Relaxed surfaces of Sc6Zr2O (P-3m1)

Miller indices refer to the conventional cell with roughly a = 6.5 Å, c = 5.2 Å. A slab's termination, or an adsorbate's site, needn't be the most stable one. Unless it was free, the lattice is the bulk crystal's, which may come from another functional.

A (0001) slab (8 O, 48 Sc and 16 Zr atoms), relaxed in r2SCAN:
72
Lattice="6.5597 0 0 0 22.7042 0 0 0 22.9885" pbc="T T F"
Sc 0 1.812 7.717
Zr 3.28 1.896 7.739
Sc 1.702 4.761 7.707
Sc 4.858 4.761 7.707
Sc 3.28 7.516 7.735
Zr 0 7.567 7.688
Sc 1.591 10.428 7.721
Sc 4.969 10.428 7.721
Sc 0 13.164 7.717
Zr 3.28 13.248 7.739
Sc 1.702 16.113 7.707
Sc 4.858 16.113 7.707
Zr 0 18.919 7.688
Sc 3.28 18.868 7.735
Sc 1.591 21.78 7.721
Sc 4.969 21.78 7.721
O 3.28 5.693 8.897
O 0 11.341 8.883
O 3.28 17.045 8.897
O 0 22.693 8.883
Sc 1.591 0.914 10.169
Sc 4.969 0.914 10.169
Zr 0 3.773 10.164
Sc 3.28 3.849 10.171
Sc 1.683 6.591 10.171
Sc 4.877 6.591 10.171
Sc 0 9.498 10.16
Zr 3.28 9.477 10.2
Sc 1.591 12.266 10.169
Sc 4.969 12.266 10.169
Zr 0 15.125 10.164
Sc 3.28 15.202 10.171
Sc 1.683 17.943 10.171
Sc 4.877 17.943 10.171
Zr 3.28 20.829 10.2
Sc 0 20.85 10.16
Sc 0 1.853 12.828
Zr 3.28 1.875 12.788
Sc 1.683 4.761 12.817
Sc 4.877 4.761 12.817
Sc 3.28 7.502 12.817
Zr 0 7.579 12.825
Sc 1.591 10.437 12.819
Sc 4.969 10.437 12.819
Sc 0 13.205 12.828
Zr 3.28 13.227 12.788
Sc 1.683 16.113 12.817
Sc 4.877 16.113 12.817
Zr 0 18.931 12.825
Sc 3.28 18.854 12.817
Sc 1.591 21.789 12.819
Sc 4.969 21.789 12.819
O 0 0.011 14.106
O 3.28 5.658 14.092
O 0 11.363 14.106
O 3.28 17.01 14.092
Zr 3.28 9.455 15.25
Zr 3.28 20.808 15.25
Sc 1.591 0.924 15.267
Sc 4.969 0.924 15.267
Zr 0 3.785 15.301
Sc 3.28 3.835 15.254
Sc 1.702 6.591 15.282
Sc 4.858 6.591 15.282
Sc 0 9.54 15.271
Sc 1.591 12.276 15.267
Sc 4.969 12.276 15.267
Zr 0 15.137 15.301
Sc 3.28 15.187 15.254
Sc 1.702 17.943 15.282
Sc 4.858 17.943 15.282
Sc 0 20.892 15.271

A (0001) slab with Sc24Zr8 beyond the crystal's formula (8 O, 72 Sc and 24 Zr atoms), relaxed in r2SCAN:
104
Lattice="6.5597 0 0 0 22.7042 0 0 0 28.1326" pbc="T T F"
Sc 1.598 0.933 7.54
Sc 4.962 0.933 7.54
Sc 1.598 12.286 7.54
Sc 4.962 12.286 7.54
Sc 1.65 6.568 7.616
Sc 4.91 6.568 7.616
Sc 0 9.468 7.625
Sc 1.65 17.92 7.616
Sc 4.91 17.92 7.616
Sc 0 20.82 7.625
Sc 3.28 3.796 7.653
Sc 3.28 15.148 7.653
Zr 0 3.688 7.767
Zr 3.28 9.515 7.838
Zr 0 15.04 7.767
Zr 3.28 20.867 7.838
Zr 3.28 1.848 9.993
Zr 0 7.584 10.023
Zr 3.28 13.2 9.993
Zr 0 18.936 10.023
Sc 1.686 4.738 10.192
Sc 4.874 4.738 10.192
Sc 3.28 7.501 10.231
Sc 1.686 16.09 10.192
Sc 4.874 16.09 10.192
Sc 3.28 18.853 10.231
Sc 0 1.859 10.273
Sc 1.583 10.429 10.272
Sc 4.977 10.429 10.272
Sc 0 13.211 10.273
Sc 1.583 21.781 10.272
Sc 4.977 21.781 10.272
O 0 0.029 11.482
O 3.28 5.63 11.481
O 0 11.381 11.482
O 3.28 16.982 11.481
Sc 3.28 3.809 12.724
Sc 1.701 6.599 12.699
Sc 4.858 6.599 12.699
Sc 3.28 15.161 12.724
Sc 1.701 17.952 12.699
Sc 4.858 17.952 12.699
Sc 1.601 0.932 12.778
Sc 4.958 0.932 12.778
Zr 3.28 9.443 12.804
Sc 0 9.521 12.752
Sc 1.601 12.284 12.778
Sc 4.958 12.284 12.778
Zr 3.28 20.796 12.804
Sc 0 20.873 12.752
Zr 0 3.818 12.877
Zr 0 15.171 12.877
Zr 3.28 1.908 15.328
Zr 0 7.533 15.256
Zr 3.28 13.26 15.328
Zr 0 18.885 15.256
Sc 0 1.83 15.38
Sc 1.701 4.752 15.434
Sc 4.858 4.752 15.434
Sc 3.28 7.542 15.408
Sc 1.601 10.42 15.354
Sc 4.958 10.42 15.354
Sc 0 13.183 15.38
Sc 1.701 16.104 15.434
Sc 4.858 16.104 15.434
Sc 3.28 18.895 15.408
Sc 1.601 21.772 15.354
Sc 4.958 21.772 15.354
O 3.28 5.722 16.651
O 0 11.323 16.651
O 3.28 17.074 16.651
O 0 22.675 16.651
Sc 1.583 0.923 17.861
Sc 4.977 0.923 17.861
Sc 3.28 3.85 17.901
Sc 1.686 6.614 17.941
Sc 4.874 6.614 17.941
Sc 0 9.492 17.859
Sc 1.583 12.275 17.861
Sc 4.977 12.275 17.861
Sc 3.28 15.202 17.901
Sc 1.686 17.966 17.941
Sc 4.874 17.966 17.941
Sc 0 20.845 17.859
Zr 0 3.768 18.109
Zr 3.28 9.504 18.139
Zr 0 15.12 18.109
Zr 3.28 20.856 18.139
Zr 3.28 1.836 20.294
Zr 3.28 13.188 20.294
Zr 0 7.663 20.365
Zr 0 19.016 20.365
Sc 0 1.883 20.508
Sc 1.65 4.783 20.517
Sc 4.91 4.783 20.517
Sc 3.28 7.556 20.48
Sc 0 13.235 20.508
Sc 1.65 16.135 20.517
Sc 4.91 16.135 20.517
Sc 3.28 18.908 20.48
Sc 1.598 10.418 20.593
Sc 4.962 10.418 20.593
Sc 1.598 21.77 20.593
Sc 4.962 21.77 20.593

A (0001) slab with Sc12Zr4 beyond the crystal's formula (10 O, 72 Sc and 24 Zr atoms), relaxed in r2SCAN:
106
Lattice="6.5597 0 0 0 22.7042 0 0 0 28.1758" pbc="T T F"
Sc 3.28 18.993 7.642
Zr 3.28 1.901 7.744
Sc 1.689 4.75 7.722
Sc 4.871 4.75 7.722
Sc 3.28 7.528 7.709
Zr 0 7.579 7.691
Sc 1.604 10.438 7.73
Sc 4.955 10.438 7.73
Sc 0 13.199 7.744
Zr 3.28 13.309 7.735
Sc 1.627 16.049 7.66
Sc 4.933 16.049 7.66
Zr 0 18.858 7.722
Sc 1.603 21.828 7.706
Sc 4.957 21.828 7.706
Sc 0 1.844 7.757
O 0 -0.001 8.886
O 3.28 5.684 8.877
O 0 11.367 8.879
Sc 1.69 6.596 10.137
Sc 4.87 6.596 10.137
Sc 0 9.515 10.134
Sc 0 20.875 10.121
Sc 1.603 0.923 10.186
Sc 4.957 0.923 10.186
Zr 0 3.799 10.22
Sc 3.28 3.845 10.177
Zr 3.28 9.455 10.193
Sc 1.601 12.266 10.18
Sc 4.959 12.266 10.18
Sc 3.28 15.134 10.224
Zr 0 15.198 10.176
Sc 1.661 17.978 10.154
Sc 4.899 17.978 10.154
Zr 3.28 20.781 10.161
Zr 0 7.56 12.678
Zr 3.28 13.232 12.746
Zr 0 18.912 12.668
Sc 0 1.809 12.845
Zr 3.28 1.9 12.753
Sc 3.28 7.554 12.8
Sc 1.607 10.434 12.802
Sc 4.953 10.434 12.802
Sc 0 13.166 12.832
Sc 3.28 18.901 12.816
Sc 1.608 21.775 12.794
Sc 4.951 21.775 12.794
Sc 1.693 4.755 12.853
Sc 4.867 4.755 12.853
Sc 1.69 16.099 12.86
Sc 4.87 16.099 12.86
O 3.28 5.757 14.09
O 0 11.279 14.092
O 3.28 17.097 14.084
O 0 22.619 14.086
Sc 1.587 0.917 15.323
Sc 4.973 0.917 15.323
Sc 3.28 3.864 15.331
Sc 1.59 12.277 15.316
Sc 4.97 12.277 15.316
Sc 3.28 15.21 15.344
Zr 0 3.772 15.422
Sc 1.672 6.601 15.381
Sc 4.888 6.601 15.381
Sc 0 9.475 15.36
Zr 0 15.145 15.43
Sc 1.673 17.943 15.373
Sc 4.886 17.943 15.373
Sc 0 20.822 15.376
Zr 3.28 9.464 15.507
Zr 3.28 20.816 15.498
Sc 0 1.827 18
Zr 3.28 1.873 17.956
Sc 1.677 4.749 17.99
Sc 4.883 4.749 17.99
Zr 0 7.596 18.015
Sc 1.619 10.398 18.022
Sc 4.941 10.398 18.022
Sc 0 13.242 17.952
Zr 3.28 13.178 18
Sc 1.679 16.11 17.996
Sc 4.881 16.11 17.996
Zr 0 18.922 17.983
Sc 3.28 18.861 18.041
Sc 1.59 21.78 18.039
Sc 4.97 21.78 18.039
Sc 3.28 7.502 18.055
O 3.28 5.673 19.29
O 3.28 17.009 19.297
O 0 22.692 19.299
Zr 0 3.771 20.432
Sc 3.28 3.827 20.418
Zr 0 15.067 20.441
Sc 3.28 15.177 20.431
Sc 1.675 17.938 20.446
Sc 4.884 17.938 20.446
Sc 1.592 0.921 20.454
Sc 4.968 0.921 20.454
Sc 1.677 6.549 20.469
Sc 4.883 6.549 20.469
Sc 0 9.383 20.535
Zr 3.28 9.518 20.454
Sc 1.653 12.327 20.516
Sc 4.906 12.327 20.516
Sc 0 20.848 20.467
Zr 3.28 20.797 20.485

A (0001) slab with Sc48Zr16 beyond the crystal's formula (4 O, 72 Sc and 24 Zr atoms), relaxed in r2SCAN:
100
Lattice="6.5597 0 0 0 22.7042 0 0 0 28.1758" pbc="T T F"
Sc 3.28 7.601 7.646
Sc 1.676 10.386 7.64
Sc 4.883 10.386 7.64
Sc 3.28 18.953 7.646
Sc 1.676 21.738 7.64
Sc 4.883 21.738 7.64
Sc 0 1.878 7.731
Sc 1.625 4.698 7.665
Sc 4.934 4.698 7.665
Zr 0 7.567 7.713
Sc 0 13.23 7.731
Sc 1.625 16.05 7.665
Sc 4.934 16.05 7.665
Zr 0 18.92 7.713
Zr 3.28 1.865 7.766
Zr 3.28 13.217 7.766
Sc 1.655 6.609 10.141
Sc 4.905 6.609 10.141
Zr 3.28 9.447 10.145
Sc 0 9.485 10.137
Sc 1.655 17.961 10.141
Sc 4.905 17.961 10.141
Sc 0 20.837 10.137
Zr 3.28 20.799 10.145
Sc 1.639 0.937 10.239
Sc 4.921 0.937 10.239
Zr 0 3.792 10.152
Sc 3.28 3.788 10.201
Sc 1.639 12.289 10.239
Sc 4.921 12.289 10.239
Zr 0 15.144 10.152
Sc 3.28 15.14 10.201
Zr 0 7.56 12.672
Zr 0 18.912 12.672
Zr 3.28 1.892 12.779
Sc 1.689 4.752 12.848
Sc 4.87 4.752 12.848
Sc 3.28 7.551 12.79
Sc 1.609 10.423 12.813
Sc 4.951 10.423 12.813
Zr 3.28 13.244 12.779
Sc 1.689 16.104 12.848
Sc 4.87 16.104 12.848
Sc 3.28 18.903 12.79
Sc 1.609 21.775 12.813
Sc 4.951 21.775 12.813
Sc 0 1.821 12.859
Sc 0 13.173 12.859
O 3.28 5.757 14.077
O 0 11.269 14.099
O 3.28 17.109 14.077
O 0 22.622 14.099
Sc 1.59 0.923 15.328
Sc 4.969 0.923 15.328
Sc 3.28 3.854 15.317
Sc 1.59 12.275 15.328
Sc 4.969 12.275 15.328
Sc 3.28 15.206 15.317
Zr 0 3.782 15.397
Sc 1.671 6.604 15.363
Sc 4.889 6.604 15.363
Sc 0 9.476 15.385
Zr 0 15.135 15.397
Sc 1.671 17.956 15.363
Sc 4.889 17.956 15.363
Sc 0 20.828 15.385
Zr 3.28 9.467 15.503
Zr 3.28 20.819 15.503
Sc 1.641 4.737 17.937
Sc 4.918 4.737 17.937
Sc 1.641 16.089 17.937
Sc 4.918 16.089 17.937
Sc 0 1.887 17.974
Zr 3.28 1.883 18.024
Sc 3.28 7.542 18.039
Zr 0 7.58 18.031
Sc 1.625 10.418 18.035
Sc 4.935 10.418 18.035
Sc 0 13.239 17.974
Zr 3.28 13.235 18.024
Zr 0 18.932 18.031
Sc 3.28 18.894 18.039
Sc 1.625 21.77 18.035
Sc 4.935 21.77 18.035
Zr 0 3.81 20.409
Sc 3.28 3.796 20.445
Sc 3.28 15.149 20.445
Zr 0 15.162 20.409
Sc 1.655 0.976 20.511
Sc 4.905 0.976 20.511
Sc 1.603 6.64 20.536
Sc 4.956 6.64 20.536
Sc 0 9.426 20.53
Zr 3.28 9.459 20.463
Sc 1.655 12.329 20.511
Sc 4.905 12.329 20.511
Sc 1.603 17.993 20.536
Sc 4.956 17.993 20.536
Sc 0 20.778 20.53
Zr 3.28 20.811 20.463

A (0001) slab with Sc36Zr12 beyond the crystal's formula (6 O, 72 Sc and 24 Zr atoms), relaxed in r2SCAN:
102
Lattice="6.5597 0 0 0 22.7042 0 0 0 28.1758" pbc="T T F"
Sc 3.28 7.636 7.636
Sc 3.28 18.942 7.646
Sc 1.676 21.73 7.642
Sc 4.884 21.73 7.642
Sc 0 1.88 7.729
Sc 1.624 4.699 7.654
Sc 4.936 4.699 7.654
Zr 0 7.502 7.707
Sc 1.606 10.475 7.696
Sc 4.954 10.475 7.696
Sc 0 13.193 7.736
Zr 3.28 13.318 7.731
Sc 1.622 16.044 7.677
Sc 4.938 16.044 7.677
Zr 0 18.916 7.733
Zr 3.28 1.854 7.777
O 0 11.354 8.883
Zr 0 3.798 10.14
Sc 1.66 6.61 10.14
Sc 4.9 6.61 10.14
Sc 0 9.515 10.111
Sc 0 20.843 10.14
Zr 3.28 20.802 10.144
Sc 1.634 0.937 10.243
Sc 4.925 0.937 10.243
Sc 3.28 3.784 10.204
Zr 3.28 9.417 10.163
Sc 1.606 12.257 10.172
Sc 4.953 12.257 10.172
Sc 3.28 15.134 10.232
Zr 0 15.188 10.197
Sc 1.66 17.97 10.159
Sc 4.899 17.97 10.159
Zr 0 7.553 12.66
Zr 0 18.907 12.677
Zr 3.28 1.887 12.775
Sc 1.691 4.742 12.848
Sc 4.869 4.742 12.848
Sc 3.28 7.54 12.802
Sc 1.609 10.418 12.79
Sc 4.951 10.418 12.79
Sc 0 13.152 12.823
Zr 3.28 13.23 12.752
Sc 3.28 18.903 12.809
Sc 1.61 21.772 12.81
Sc 4.95 21.772 12.81
Sc 0 1.815 12.859
Sc 1.691 16.102 12.869
Sc 4.869 16.102 12.869
O 3.28 5.741 14.075
O 0 11.261 14.081
O 3.28 17.103 14.093
O 0 22.623 14.099
Sc 1.589 0.917 15.327
Sc 4.971 0.917 15.327
Sc 3.28 3.844 15.316
Sc 1.589 12.262 15.307
Sc 4.971 12.262 15.307
Zr 0 3.773 15.4
Sc 1.67 6.592 15.364
Sc 4.89 6.592 15.364
Sc 0 9.461 15.366
Zr 0 15.134 15.423
Sc 3.28 15.211 15.352
Sc 1.671 17.945 15.385
Sc 4.889 17.945 15.385
Sc 0 20.824 15.372
Zr 3.28 9.457 15.498
Zr 3.28 20.811 15.515
Sc 1.646 4.723 17.931
Sc 4.914 4.723 17.931
Sc 0 13.23 17.943
Sc 0 1.876 17.971
Zr 3.28 1.862 18.035
Sc 3.28 7.521 18.034
Zr 0 7.561 18.031
Sc 1.619 10.394 18.016
Sc 4.94 10.394 18.016
Zr 3.28 13.176 17.978
Sc 1.674 16.107 18.003
Sc 4.886 16.107 18.003
Zr 0 18.946 18.011
Sc 1.62 21.753 18.035
Sc 4.94 21.753 18.035
Sc 3.28 18.849 18.064
O 3.28 17.01 19.291
Zr 0 3.806 20.397
Sc 3.28 3.781 20.447
Zr 3.28 9.448 20.442
Zr 0 15.046 20.444
Sc 3.28 15.171 20.439
Sc 1.656 0.961 20.521
Sc 4.904 0.961 20.521
Sc 1.604 6.635 20.533
Sc 4.955 6.635 20.533
Sc 0 9.422 20.528
Sc 1.658 12.32 20.498
Sc 4.902 12.32 20.498
Sc 1.674 17.888 20.479
Sc 4.886 17.888 20.479
Sc 0 20.728 20.538
Zr 3.28 20.862 20.469

A (0001) slab with Sc12Zr4 beyond the crystal's formula (10 O, 72 Sc and 24 Zr atoms), relaxed in r2SCAN:
106
Lattice="6.5597 0 0 0 22.7042 0 0 0 30.5535" pbc="T T F"
O 3.28 16.995 7.806
Sc 3.28 15.174 8.619
Sc 1.706 17.913 8.603
Sc 4.854 17.913 8.603
Sc 0 20.814 8.717
Sc 1.621 0.903 8.838
Sc 4.939 0.903 8.838
Sc 3.28 3.799 8.839
Sc 1.682 6.606 8.755
Sc 4.878 6.606 8.755
Sc 1.63 12.241 8.812
Sc 4.93 12.241 8.812
Sc 0 9.465 8.87
Zr 3.28 9.351 8.995
Zr 3.28 20.771 9.014
Zr 0 3.836 9.057
Zr 0 15.111 9.129
Zr 3.28 1.898 11.228
Zr 0 7.521 11.212
Zr 3.28 13.312 11.203
Zr 0 18.867 11.157
Sc 1.603 10.405 11.413
Sc 4.957 10.405 11.413
Sc 1.606 21.772 11.414
Sc 4.954 21.772 11.414
Sc 0 1.819 11.452
Sc 1.697 4.747 11.489
Sc 4.863 4.747 11.489
Sc 3.28 7.531 11.491
Sc 0 13.165 11.469
Sc 1.69 16.099 11.48
Sc 4.87 16.099 11.48
Sc 3.28 18.909 11.473
O 3.28 5.699 12.701
O 0 11.308 12.695
O 3.28 17.06 12.671
O 0 22.639 12.684
Sc 1.582 0.914 13.912
Sc 4.978 0.914 13.912
Sc 0 9.487 13.938
Sc 1.585 12.274 13.917
Sc 4.975 12.274 13.917
Zr 0 3.77 14.012
Sc 3.28 3.841 13.969
Sc 1.681 6.599 13.996
Sc 4.879 6.599 13.996
Zr 0 15.123 14.004
Sc 3.28 15.201 13.977
Sc 1.679 17.964 13.974
Sc 4.881 17.964 13.974
Sc 0 20.837 13.975
Zr 3.28 9.487 14.077
Zr 3.28 20.85 14.066
Zr 3.28 1.851 16.488
Zr 0 7.577 16.549
Zr 3.28 13.214 16.476
Zr 0 18.931 16.54
Sc 0 1.863 16.578
Sc 1.679 4.737 16.579
Sc 4.881 4.737 16.579
Sc 3.28 7.5 16.577
Sc 1.585 10.426 16.636
Sc 4.975 10.426 16.636
Sc 0 13.213 16.615
Sc 1.681 16.102 16.559
Sc 4.879 16.102 16.559
Sc 3.28 18.859 16.584
Sc 1.582 21.787 16.641
Sc 4.978 21.787 16.641
O 0 0.061 17.87
O 3.28 5.64 17.882
O 0 11.391 17.859
O 3.28 17.005 17.851
Sc 1.606 0.928 19.139
Sc 4.954 0.928 19.139
Sc 3.28 3.792 19.08
Sc 1.689 6.601 19.073
Sc 4.87 6.601 19.073
Sc 0 9.535 19.084
Sc 1.603 12.295 19.14
Sc 4.957 12.295 19.14
Sc 3.28 15.171 19.063
Sc 1.696 17.954 19.065
Sc 4.863 17.954 19.065
Sc 0 20.881 19.102
Zr 0 15.178 19.34
Zr 3.28 20.803 19.326
Zr 0 3.833 19.397
Zr 3.28 9.389 19.351
Zr 0 7.59 21.424
Zr 3.28 1.93 21.539
Zr 0 18.866 21.498
Zr 3.28 13.349 21.56
Sc 1.63 10.46 21.742
Sc 4.93 10.46 21.742
Sc 0 13.236 21.683
Sc 3.28 18.902 21.718
Sc 1.621 21.798 21.716
Sc 4.939 21.798 21.716
Sc 0 1.886 21.837
Sc 1.682 16.096 21.793
Sc 4.878 16.096 21.793
Sc 3.28 7.527 21.935
Sc 1.706 4.787 21.95
Sc 4.854 4.787 21.95
O 3.28 5.705 22.747

A (0001) slab with Sc12Zr2 beyond the crystal's formula (10 O, 72 Sc and 22 Zr atoms, net moment 0.5 μB), relaxed in r2SCAN:
104
Lattice="6.5597 0 0 0 22.7042 0 0 0 28.1758" pbc="T T F"
Sc 1.608 4.886 7.621
Sc 4.951 4.886 7.621
Sc 3.28 7.488 7.667
Zr 0 7.586 7.747
Sc 1.592 10.461 7.723
Sc 4.967 10.461 7.723
Zr 3.28 13.247 7.712
Sc 1.68 16.103 7.734
Sc 4.88 16.103 7.734
Sc 3.28 18.864 7.655
Sc 1.573 21.685 7.724
Sc 4.986 21.685 7.724
Sc 0 13.232 7.769
Zr 0 19.004 7.751
Sc 0 2.047 7.916
O 3.28 5.542 8.823
O 0 11.372 8.881
O 3.28 17.04 8.869
Sc 3.28 3.762 10.125
Sc 1.715 6.575 10.11
Sc 4.845 6.575 10.11
Zr 3.28 9.42 10.136
Sc 0 9.537 10.143
Sc 1.699 17.96 10.133
Sc 4.861 17.96 10.133
Zr 0 3.843 10.228
Sc 1.603 12.274 10.181
Sc 4.957 12.274 10.181
Zr 0 15.161 10.245
Sc 3.28 15.191 10.17
Zr 3.28 20.818 10.168
Sc 0 20.874 10.221
Sc 1.629 0.966 10.306
Sc 4.93 0.966 10.306
Zr 0 7.545 12.625
Zr 3.28 1.902 12.748
Zr 0 18.913 12.677
Sc 1.696 4.735 12.818
Sc 4.864 4.735 12.818
Sc 3.28 7.543 12.782
Sc 1.604 10.423 12.794
Sc 4.955 10.423 12.794
Sc 0 13.152 12.838
Zr 3.28 13.25 12.76
Sc 1.697 16.117 12.841
Sc 4.862 16.117 12.841
Sc 3.28 18.924 12.78
Sc 0 1.824 12.916
Sc 1.613 21.788 12.854
Sc 4.946 21.788 12.854
O 3.28 5.741 14.05
O 0 11.254 14.089
O 3.28 17.124 14.075
O 0 22.639 14.139
Sc 3.28 3.852 15.296
Sc 1.663 6.593 15.333
Sc 4.897 6.593 15.333
Sc 1.582 12.263 15.318
Sc 4.977 12.263 15.318
Sc 3.28 15.226 15.321
Sc 1.589 0.926 15.389
Sc 4.971 0.926 15.389
Sc 0 9.455 15.383
Zr 0 15.129 15.412
Sc 1.672 17.956 15.367
Sc 4.888 17.956 15.367
Sc 0 20.836 15.41
Zr 0 3.78 15.461
Zr 3.28 9.467 15.488
Zr 3.28 20.823 15.546
Sc 1.643 4.709 17.921
Sc 4.917 4.709 17.921
Sc 3.28 7.52 17.942
Zr 3.28 13.224 17.935
Sc 0 1.866 18.033
Zr 3.28 1.862 18.007
Zr 0 7.571 17.982
Sc 1.582 10.425 18.038
Sc 4.978 10.425 18.038
Sc 0 13.18 17.99
Sc 1.68 16.107 17.98
Sc 4.879 16.107 17.98
Sc 3.28 18.838 18.017
Zr 0 18.925 18.034
Sc 1.584 21.792 18.063
Sc 4.976 21.792 18.063
O 0 11.338 19.299
O 3.28 17.021 19.275
O 0 0.091 19.366
Sc 3.28 3.685 20.322
Sc 1.695 6.691 20.432
Sc 4.865 6.691 20.432
Zr 3.28 9.379 20.422
Sc 1.593 12.281 20.438
Sc 4.967 12.281 20.438
Zr 0 15.143 20.422
Sc 3.28 15.175 20.411
Sc 1.675 0.771 20.521
Sc 4.885 0.771 20.521
Sc 0 9.51 20.518
Sc 1.688 17.885 20.47
Sc 4.872 17.885 20.47
Zr 3.28 20.759 20.461
Sc 0 20.857 20.489

A (0001) slab with Sc24Zr6 beyond the crystal's formula (8 O, 72 Sc and 22 Zr atoms, net moment 1.4 μB), relaxed in r2SCAN:
102
Lattice="6.5597 0 0 0 22.7042 0 0 0 28.1326" pbc="T T F"
Sc 3.28 3.819 7.578
Sc 1.653 6.581 7.625
Sc 4.907 6.581 7.625
Sc 0 9.468 7.633
Sc 1.597 12.288 7.607
Sc 4.963 12.288 7.607
Sc 1.581 17.82 7.649
Sc 4.979 17.82 7.649
Sc 1.557 1.015 7.672
Sc 5.003 1.015 7.672
Zr 0 3.734 7.73
Zr 0 15.079 7.737
Sc 3.28 15.151 7.668
Zr 3.28 9.478 7.832
Sc 0 20.732 7.879
Zr 3.28 1.916 10.028
Zr 0 7.579 10.036
Zr 3.28 13.197 10.034
Zr 0 18.871 10.102
Sc 0 1.81 10.201
Sc 1.695 4.734 10.178
Sc 4.864 4.734 10.178
Sc 3.28 7.499 10.241
Sc 0 13.172 10.209
Sc 1.696 16.067 10.199
Sc 4.864 16.067 10.199
Sc 3.28 18.848 10.18
Sc 1.586 10.432 10.272
Sc 4.974 10.432 10.272
Sc 1.601 21.781 10.284
Sc 4.959 21.781 10.284
O 0 0.014 11.482
O 3.28 5.635 11.481
O 0 11.385 11.505
O 3.28 16.975 11.473
Sc 1.613 0.91 12.738
Sc 4.946 0.91 12.738
Sc 3.28 3.809 12.721
Sc 1.692 6.597 12.695
Sc 4.868 6.597 12.695
Sc 0 9.529 12.744
Sc 1.616 12.271 12.746
Sc 4.944 12.271 12.746
Sc 3.28 15.148 12.739
Sc 1.708 17.955 12.688
Sc 4.852 17.955 12.688
Zr 3.28 9.453 12.828
Zr 3.28 20.779 12.793
Sc 0 20.877 12.762
Zr 0 3.798 12.89
Zr 0 15.159 12.909
Zr 0 18.878 15.239
Zr 3.28 1.91 15.297
Zr 0 7.54 15.256
Zr 3.28 13.261 15.334
Sc 0 1.826 15.396
Sc 1.696 4.749 15.431
Sc 4.864 4.749 15.431
Sc 3.28 7.537 15.355
Sc 1.62 10.432 15.401
Sc 4.94 10.432 15.401
Sc 0 13.17 15.419
Sc 1.704 16.094 15.445
Sc 4.856 16.094 15.445
Sc 3.28 18.889 15.4
Sc 1.603 21.783 15.377
Sc 4.957 21.783 15.377
O 3.28 5.731 16.645
O 0 22.693 16.631
O 0 11.327 16.66
O 3.28 17.061 16.66
Sc 1.587 0.917 17.862
Sc 4.973 0.917 17.862
Sc 3.28 3.85 17.881
Sc 1.684 6.605 17.933
Sc 4.876 6.605 17.933
Sc 0 9.522 17.924
Sc 1.603 12.263 17.882
Sc 4.957 12.263 17.882
Sc 3.28 15.197 17.949
Sc 1.698 17.973 17.934
Sc 4.862 17.973 17.934
Sc 0 20.868 17.857
Zr 0 3.782 18.088
Zr 3.28 9.393 18.104
Zr 0 15.17 18.052
Zr 3.28 20.848 18.112
Zr 3.28 1.867 20.302
Sc 0 13.282 20.293
Zr 0 7.606 20.374
Zr 0 18.984 20.362
Sc 0 1.886 20.501
Sc 1.656 4.768 20.492
Sc 4.903 4.768 20.492
Sc 1.563 10.346 20.456
Sc 4.997 10.346 20.456
Sc 1.594 16.225 20.477
Sc 4.965 16.225 20.477
Sc 3.28 18.897 20.467
Sc 1.594 21.773 20.519
Sc 4.966 21.773 20.519
Sc 3.28 7.549 20.613

A (0001) slab with Sc10Zr2 beyond the crystal's formula (10 O, 70 Sc and 22 Zr atoms, net moment 0.1 μB), relaxed in r2SCAN:
102
Lattice="6.5597 0 0 0 22.7042 0 0 0 28.1758" pbc="T T F"
Sc 3.28 18.802 7.599
Zr 0 18.909 7.645
Sc 3.28 7.383 7.693
Sc 1.684 16.014 7.701
Sc 4.875 16.014 7.701
Sc 1.535 21.639 7.678
Sc 5.025 21.639 7.678
Zr 0 7.364 7.85
Sc 1.599 10.347 7.787
Sc 4.96 10.347 7.787
Sc 0 13.092 7.774
Zr 3.28 13.154 7.764
Sc 1.609 4.66 7.903
Sc 4.95 4.66 7.903
O 0 0.023 8.697
O 3.28 16.988 8.818
O 0 11.262 8.935
Sc 1.567 1.004 9.944
Sc 4.992 1.004 9.944
Sc 1.696 17.926 10.069
Sc 4.864 17.926 10.069
Zr 3.28 20.828 10.053
Sc 0 20.872 10.084
Zr 3.28 9.362 10.234
Sc 0 9.475 10.22
Sc 1.604 12.214 10.218
Sc 4.956 12.214 10.218
Zr 0 15.1 10.203
Sc 3.28 15.16 10.16
Sc 1.671 6.598 10.297
Sc 4.889 6.598 10.297
Sc 3.28 3.834 10.42
Zr 0 3.897 10.417
Zr 3.28 1.87 12.627
Zr 0 18.907 12.588
Sc 0 1.809 12.69
Sc 3.28 18.915 12.704
Sc 1.617 21.809 12.663
Sc 4.943 21.809 12.663
Zr 0 7.532 12.783
Zr 3.28 13.232 12.768
Sc 1.695 16.104 12.811
Sc 4.865 16.104 12.811
Sc 1.609 10.403 12.865
Sc 4.951 10.403 12.865
Sc 0 13.136 12.869
Sc 1.677 4.736 12.999
Sc 4.883 4.736 12.999
Sc 3.28 7.535 12.99
O 0 22.661 13.947
O 3.28 17.124 14.032
O 0 11.252 14.145
O 3.28 5.716 14.229
Sc 1.603 0.936 15.177
Sc 4.957 0.936 15.177
Sc 0 20.842 15.189
Sc 3.28 15.241 15.307
Sc 1.671 17.974 15.311
Sc 4.889 17.974 15.311
Sc 1.585 12.272 15.366
Sc 4.975 12.272 15.366
Zr 0 15.144 15.408
Zr 3.28 20.844 15.392
Zr 0 3.801 15.549
Sc 3.28 3.864 15.486
Sc 1.663 6.568 15.514
Sc 4.897 6.568 15.514
Sc 0 9.461 15.472
Zr 3.28 9.469 15.589
Sc 0 1.839 17.756
Zr 3.28 1.774 17.757
Zr 0 19.013 17.942
Sc 1.609 21.777 17.878
Sc 4.951 21.777 17.878
Sc 0 13.216 18.017
Zr 3.28 13.276 17.973
Sc 1.676 16.162 17.959
Sc 4.883 16.162 17.959
Sc 3.28 18.901 17.957
Zr 0 7.549 18.124
Sc 3.28 7.504 18.092
Sc 1.584 10.45 18.108
Sc 4.976 10.45 18.108
Sc 1.713 4.668 18.231
Sc 4.847 4.668 18.231
O 3.28 17.115 19.242
O 0 11.389 19.359
O 3.28 5.649 19.478
Sc 1.671 1.013 20.274
Sc 4.889 1.013 20.274
Zr 3.28 21.014 20.326
Zr 0 15.222 20.413
Sc 3.28 15.284 20.403
Sc 1.681 18.028 20.39
Sc 4.879 18.028 20.39
Sc 1.745 6.737 20.498
Sc 4.814 6.737 20.498
Zr 3.28 9.466 20.531
Sc 1.596 12.362 20.476
Sc 4.964 12.362 20.476
Sc 0 20.993 20.478
Sc 0 9.574 20.578
